Relaxed structures: amorphous Ta43Hf32Al25 oxide

A learned potential made each cell by melting and quenching, and DFT then relaxed it at 0 K.

A cell of the glass, with its volume free (Al8Hf10O67Ta14), relaxed in r2SCAN+rVV10:
99
Lattice="10.7914 0 0 0 10.7914 0 0 0 10.7914" pbc="T T T"
O 8.585 6.018 0.135
O 9.257 9.986 0.35
Al 6.121 1.084 0.402
O 0.355 5.58 0.709
Hf 2.795 0.4 0.819
Hf 9.732 1.446 0.818
Ta 0.188 9.163 1.034
O 0.672 0.312 1.089
O 6.138 2.727 1.114
O 6.932 8.008 1.087
Ta 9.527 4.694 1.185
O 3.7 4.942 1.348
O 2.667 2.252 1.423
Hf 1.814 3.973 1.379
O 10.732 3.111 1.579
O 6.319 10.568 1.592
O 1.957 9.084 1.738
Hf 8.023 9.574 2.233
O 8.748 0.818 2.422
O 3.872 10.597 2.402
O 8.162 4.219 2.482
Al 6.196 7.188 2.507
O 9.927 8.71 2.453
O 5.885 5.498 2.71
Ta 6.261 3.585 2.773
O 4.528 7.58 2.852
O 10.052 5.553 3.068
O 1.865 4.759 3.213
Al 5.497 10.767 3.24
Hf 3.727 5.644 3.42
O 7.505 7.847 3.445
Hf 3.052 8.886 3.423
O 6.017 1.676 3.557
O 2.207 7.088 3.703
O 4.592 3.74 3.843
O 7.202 10.274 3.963
Al 0.708 6.175 4.07
O 9.69 2.699 4.318
Hf 8.246 1.238 4.394
O 7.228 3.51 4.518
Ta 9.11 4.443 4.475
O 4.655 9.706 4.574
O 3.688 1.274 4.932
O 0.073 7.747 4.887
O 9.805 10.704 4.868
Al 7.71 7.706 5.167
O 2.045 9.649 5.17
O 0.048 5.08 5.35
Hf 5.196 2.553 5.428
O 7.995 5.981 5.394
O 3.79 5.733 5.452
Ta 10.484 9.292 5.826
O 6.964 1.559 5.931
O 6.194 7.939 6.016
Ta 3.584 10.557 5.981
O 8.789 8.603 6.252
O 9.021 4.094 6.572
O 5.771 4.292 6.627
O 3.651 3.015 6.849
O 4.94 0.848 7.133
Al 0.057 4.476 7.057
Ta 3.61 4.926 7.103
Ta 7.412 5.01 7.149
O 2.359 0.435 7.36
O 0.393 2.735 7.425
O 1.8 5.004 7.351
O 4.305 9.086 7.443
Al 6.729 1.102 7.571
O 10.546 10.233 7.668
Ta 6.257 8.507 7.768
O 7.075 10.208 7.842
O 8.415 1.478 8.148
O 7.013 6.65 8.151
Ta 0.851 1.2 8.27
O 1.745 7.6 8.338
O 4.112 6.282 8.404
O 10.434 5.546 8.524
Hf 4.049 1.908 8.707
O 7.599 4.213 8.775
O 6.113 2.067 8.956
Ta 3.345 8.337 9.07
Hf 8.856 10.461 9.064
O 4.22 3.867 9.16
O 7.992 8.546 9.276
Al 7.816 2.613 9.456
O 5.382 8.225 9.521
O 2.143 1.742 9.555
Ta 0.939 6.297 9.594
O 10.369 0.979 9.688
O 2.649 9.784 9.952
O 2.05 4.747 10.1
Ta 7.202 7.068 10.242
Ta 4.022 5.374 10.289
O 0.161 7.883 10.43
O 4.501 0.856 10.49
O 7.803 1.044 10.515
O 3.022 7.073 10.537
O 5.843 5.79 10.628
O 8.944 3.259 10.75

A cell of the glass, with its volume free (Al8Hf11O69Ta14), relaxed in r2SCAN+rVV10:
102
Lattice="10.8646 0 0 0 10.8646 0 0 0 10.8646" pbc="T T T"
O 0.426 9.304 0.034
O 5.544 7.287 0.107
O 1.901 3.679 0.321
O 8.38 0.907 0.396
Ta 1.593 5.538 0.424
O 3.625 5.715 0.467
Hf 7.533 8.077 0.612
Al 4.579 8.857 0.724
Ta 6.632 0.37 0.758
O 3.028 1.351 0.832
O 6.004 4.516 0.831
O 8.789 3.769 1.144
O 1.246 7.253 1.437
O 4.653 10.378 1.623
Ta 5.251 5.995 1.718
Ta 0.264 8.87 1.849
O 10.811 10.856 1.854
O 9.347 8.21 1.999
O 7.445 9.748 2.024
O 3.979 7.756 2.071
O 6.74 6.993 2.25
Ta 4.06 1.149 2.429
O 6.162 1.359 2.437
O 1.776 5.171 2.406
O 3.92 3.031 2.717
Ta 9.13 3.448 2.91
O 0.202 2.74 3.107
Hf 2.474 7.02 3.234
O 8.997 1.406 3.256
O 1.604 8.913 3.324
O 2.306 1.102 3.43
Hf 2.088 3.417 3.361
O 4.331 5.596 3.419
O 9.635 5.135 3.514
Ta 8.306 9.157 3.602
Hf 0.08 0.762 3.74
O 7.496 3.304 3.804
Al 7.317 1.484 3.919
O 10.111 9.636 4.003
O 4.606 0.53 4.354
O 7.34 10.526 4.468
O 7.929 7.596 4.559
O 0.59 6.973 4.702
O 2.223 4.821 4.809
Al 10.318 5.687 4.99
O 3.276 7.301 5.106
Ta 3.057 0.773 5.447
Ta 4.087 5.224 5.359
O 1.358 10.693 5.403
O 2.095 2.508 5.486
O 5.104 3.711 5.501
O 10.044 1.057 5.565
Hf 0.726 8.781 5.597
O 7.135 1.656 5.811
O 10.632 4.122 5.859
O 6.077 8.705 5.933
O 5.461 6.38 6.024
Al 4.442 8.075 6.14
Ta 7.321 6.861 6.215
O 3.73 9.816 6.233
O 9.226 6.283 6.271
Hf 5.911 10.673 6.294
Al 6.488 3.222 6.468
O 7.426 4.767 6.63
O 9.902 9.104 6.559
O 4.23 1.414 6.781
Ta 1.545 4.016 6.795
Ta 9.006 0.933 7.029
O 3.129 5.064 7.082
O 7.675 10.405 7.326
O 1.614 8.405 7.452
O 9.09 2.665 7.609
Hf 9.27 4.637 7.618
O 0.428 5.423 7.762
O 7.581 7.666 7.869
O 4.249 7.811 7.871
O 6.182 2.559 8.068
O 1.569 2.925 8.245
O 5.206 10.542 8.234
Ta 9.012 8.93 8.303
Al 0.913 7.019 8.384
Hf 3.347 9.604 8.423
O 9.9 0.009 8.494
Al 4.764 1.441 8.631
O 10.208 7.619 8.777
O 5.438 5.306 8.918
O 2.987 0.614 9.026
O 8.197 4.339 9.347
O 4.042 2.933 9.481
Hf 4.177 6.657 9.53
O 2.082 6.456 9.56
Hf 6.09 3.727 9.796
Ta 2.303 2.166 10.101
O 8.69 9.341 10.148
O 3.518 8.724 10.185
O 0.526 1.507 10.261
O 5.831 1.514 10.367
Hf 10.123 0.106 10.658
O 10.725 5.284 10.653
Al 9.01 4.997 10.787
O 8.316 6.542 10.752
O 6.16 9.583 10.768

A cell of the glass, with its volume free (Al8Hf10O67Ta14), relaxed in r2SCAN+rVV10:
99
Lattice="10.8744 0 0 0 10.8744 0 0 0 10.8744" pbc="T T T"
O 6.405 0.241 0.003
O 3.546 7.058 0.458
O 7.79 3.394 0.732
Ta 1.907 1.772 0.773
O 9.476 5.521 0.826
O 5.386 4.782 0.975
O 4.94 9.46 1.06
Hf 10.461 9.507 1.07
Hf 7.628 1.398 1.177
O 6.125 7.097 1.397
O 3.449 0.66 1.54
Ta 2.091 7.515 1.542
O 9.187 0.241 1.612
O 0.704 0.652 1.631
O 10.492 3.049 1.688
O 2.225 3.307 1.703
Ta 8.99 4.256 2.131
O 1.263 9.127 2.085
O 1.372 5.934 2.193
O 5.934 1.575 2.363
Al 5.843 5.565 2.508
Ta 5.412 8.465 2.563
Al 10.211 1.45 2.704
O 9.78 8.718 2.893
Al 4.454 0.785 2.993
O 8.434 2.346 2.959
Ta 0.998 4.181 3.034
O 7.303 4.657 3.039
O 3.444 8.08 2.988
O 6.944 9.429 3.168
O 10.153 4.914 3.497
O 4.911 4.527 3.738
O 5.704 6.906 3.81
O 4.672 10.073 3.841
Hf 6.313 2.955 3.902
O 0.421 2.449 3.953
O 10.28 0.286 4.106
O 4.225 2.043 4.179
O 2.243 4.36 4.339
Al 3.097 9.031 4.542
Ta 10.315 9.237 4.583
O 6.721 1.208 4.947
O 1.303 8.822 4.855
Ta 6.78 10.26 4.909
O 8.482 9.827 5.349
Hf 4.843 5.858 5.366
Hf 3.157 2.999 5.565
O 3.895 7.754 5.627
O 2.875 10.56 5.558
Hf 10.567 1.597 5.711
O 8.966 2.746 5.686
O 6.254 4.057 5.78
O 8.567 5.363 5.752
O 9.918 7.751 5.761
O 0.69 5.609 6.307
O 1.424 2.45 6.41
O 3.338 4.959 6.529
O 5.915 9.599 6.482
O 10.806 10.514 6.465
Ta 7.874 3.764 6.774
Ta 9.798 6.222 6.808
O 5.802 6.646 6.914
Ta 1.778 10.097 6.988
O 4.263 2.492 7.106
Ta 4.93 8.273 7.345
O 7.202 2.2 7.674
Ta 1.816 5.401 7.841
O 3.165 8.97 7.814
O 10.362 1.855 7.937
O 1.994 0.617 8.146
O 8.88 7.38 8.132
O 8.763 4.713 8.178
O 0.728 8.754 8.209
Al 1.218 2.196 8.254
O 8.062 10.363 8.355
O 2.158 3.689 8.662
O 0.071 5.811 8.71
O 2.694 6.736 8.746
Hf 9.644 9.168 8.721
O 5.084 0.241 8.832
Hf 4.235 3.033 8.941
Ta 6.926 0.853 8.985
O 5.388 8.096 9.172
O 4.769 4.879 9.326
Al 2.083 8.327 9.353
Al 10.094 1.301 9.601
O 5.99 2.616 9.864
Hf 9.108 6.182 9.867
O 10.44 10.503 10.043
O 8.455 1.507 10.101
O 0.744 2.086 10.102
O 7.18 5.676 10.087
O 2.951 9.681 10.199
O 3.367 1.686 10.263
Hf 5.219 6.507 10.423
O 9.343 8.203 10.503
Ta 4.35 10.772 10.639
Al 6.493 4.1 10.665
O 1.068 7.921 10.808

A cell of the glass, with its volume free (Al8Hf11O69Ta14), relaxed in r2SCAN+rVV10:
102
Lattice="11.0152 0 0 0 11.0152 0 0 0 11.0152" pbc="T T T"
O 8.456 0.224 0.03
O 10.077 2.74 0.108
Ta 0.946 5.484 0.392
O 2.97 5.867 0.518
O 1.094 9.345 0.453
O 5.793 0.67 0.833
O 9.759 8.444 0.841
O 9.964 5.44 0.913
O 1.124 3.752 0.959
O 10.576 0.436 1.056
Ta 6.16 7.687 1.288
O 3.577 10.5 1.327
Ta 0.566 2.003 1.606
Al 9.38 6.924 1.716
O 7.669 6.812 1.855
O 6.23 9.444 1.856
O 2.42 2.062 2.149
O 1.315 6.421 2.062
Al 3.218 6.075 2.231
O 4.8 6.85 2.185
Hf 10.596 9.809 2.29
Ta 5.116 10.917 2.558
O 5.129 1.984 2.86
O 7.805 2.917 2.982
O 10.669 2.899 2.996
O 0.797 0.424 3.115
O 3.297 4.512 3.058
O 10.171 7.518 3.191
O 9.084 10.242 3.317
Al 0.936 7.318 3.522
Ta 3.432 2.706 3.582
O 1.113 9.071 3.643
O 4.443 9.298 3.629
O 2.832 6.941 3.829
O 3.431 0.538 3.908
O 6.462 0.062 4.029
O 9.201 5.271 4.002
Ta 9.23 3.38 4.069
Hf 6.542 2.11 4.444
Ta 1.908 10.69 4.529
O 8.57 1.59 4.923
O 2.087 3.179 4.939
O 0.605 6.32 4.931
Ta 4.085 7.979 4.885
O 7.048 4.025 5.145
Hf 8.272 10.412 5.099
Ta 9.602 6.742 5.222
O 4.624 2.392 5.279
O 4.411 5.016 5.336
Hf 2.417 5.262 5.312
O 5.707 7.187 5.295
O 9.202 8.536 5.41
O 2.917 9.391 5.799
O 1.221 0.699 5.879
O 10.198 3.175 5.871
Ta 6.102 5.315 6.112
O 7.938 6.226 6.174
O 3.082 6.967 6.335
O 6.753 1.64 6.529
O 7.168 9.681 6.697
O 9.368 10.984 6.706
Hf 1.093 2.569 6.795
Hf 8.806 2.08 7.029
O 1.505 4.653 7.003
O 10.178 6.208 6.998
O 4.558 0.142 7.217
Ta 4.763 2.004 7.205
O 5.432 3.933 7.418
O 2.949 2.346 7.583
Hf 2.832 8.513 7.738
Al 5.772 10.044 7.665
O 4.968 8.524 7.774
O 8.012 3.842 7.871
O 1.029 7.918 7.958
O 6.356 6.046 8.098
O 10.777 2.007 8.202
Hf 0.662 5.982 8.332
Hf 8.521 6.048 8.25
Hf 8.572 9.921 8.269
O 8.497 1.058 8.8
O 8.756 7.96 8.77
Al 5.305 7.231 8.891
O 5.713 2.045 9.026
O 3.578 6.823 8.95
Ta 6.474 3.947 9.212
O 6.664 10.373 9.159
O 10.103 5.021 9.275
O 2.94 9.866 9.306
O 10.367 10.045 9.423
O 1.778 4.842 9.666
Al 3.42 5.39 9.941
Hf 10.194 1.042 10.024
O 4.928 4.598 10.038
O 7.752 5.24 10.086
O 0.455 7.018 10.238
Ta 6.933 0.962 10.406
Al 10.761 8.62 10.405
O 5.86 7.635 10.476
O 7.494 2.879 10.561
O 1.42 1.136 10.688
Al 9.162 4.251 10.706
Ta 2.386 10.555 10.918

A cell of the glass, with its volume free (Al8Hf10O67Ta14), relaxed in r2SCAN+rVV10:
99
Lattice="10.7566 0 0 0 10.7566 0 0 0 10.7566" pbc="T T T"
Al 6.278 1.744 0.075
Hf 3.739 10.125 0.175
O 2.596 0.964 0.329
Al 0.922 1.275 0.378
O 6.252 6.585 0.515
O 1.909 9.127 0.458
O 5.621 0.242 0.606
O 7.699 8.728 0.664
O 0.865 4.319 0.752
Al 5.748 4.793 0.831
O 4.022 5.105 0.961
O 9.026 5.334 1.018
O 1.446 6.792 0.971
O 10.73 10.652 1.081
O 5.943 3.006 1.224
O 10.681 2.151 1.582
Ta 0.393 8.81 1.567
O 4.441 9.067 1.688
Ta 10.083 4.051 1.839
Ta 2.403 5.117 1.764
Hf 7.77 6.725 1.854
O 7.867 0.309 2.085
O 9.604 7.742 2.112
Hf 6.248 9.675 2.079
O 2.627 3.287 2.388
O 6.724 5.029 2.408
O 8.55 2.867 2.493
Ta 9.497 0.879 2.621
Al 6.698 3.29 2.864
O 6.655 7.904 3.104
O 10.267 9.833 3.182
O 1.093 8.035 3.304
O 3.098 0.359 3.385
O 0.154 4.673 3.39
O 2.755 5.991 3.379
O 5.054 2.827 3.738
Ta 3.131 2.276 3.86
O 5.676 10.316 3.928
O 8.736 6.543 4.039
Ta 9.946 8.078 4.125
O 9.3 1.134 4.467
O 1.275 2.142 4.473
Al 5.794 7.394 4.555
O 4.176 8.123 4.588
O 7.174 3.388 4.666
Ta 4.007 10.161 4.746
O 5.898 5.68 4.909
Hf 2.275 7.286 4.871
O 3.139 3.713 5.173
O 9.018 9.227 5.228
Hf 0.727 3.844 5.268
Hf 8.026 5.186 5.39
O 9.491 3.704 5.643
Hf 5.164 3.923 5.64
O 2.191 9.456 5.622
O 3.952 1.132 5.679
O 0.336 7.853 5.682
Hf 8.139 1.975 5.799
O 1.537 5.636 5.816
O 6.724 7.974 5.939
O 7.281 0.164 6.236
O 9.16 6.218 6.717
Ta 7.797 9.249 6.736
O 4.724 9.832 6.708
O 5.981 2.309 6.791
Ta 0.674 9.454 6.917
O 6.994 4.62 7.003
O 3.171 7.191 6.954
O 0.535 0.546 7.116
O 1.195 3.537 7.334
O 4.261 4.448 7.372
Ta 4.613 0.982 7.634
Hf 2.516 5.193 7.608
O 8.59 2.005 7.736
O 9.616 8.975 7.733
Al 1.242 1.909 8.015
Ta 4.21 8.402 8.019
O 2.967 1.6 8.106
O 5.562 7.232 8.333
O 1.655 8.913 8.373
Hf 6.98 3.295 8.501
Ta 9.502 5.903 8.479
O 0.546 6.391 8.646
O 7.222 9.297 8.578
O 9.038 4.206 8.89
O 4.427 10.268 8.959
O 5.556 1.895 9.169
Al 9.251 1.699 9.337
O 8.155 6.941 9.327
O 0.284 1.854 9.543
O 2.724 5.878 9.477
Al 6.448 6.401 9.56
O 9.106 0.029 9.829
O 6.216 4.664 9.777
O 3.59 8.186 9.825
Ta 8.68 9.028 9.824
Ta 1.729 7.422 9.951
O 7.857 2.29 10.223
O 10.437 8.246 10.42
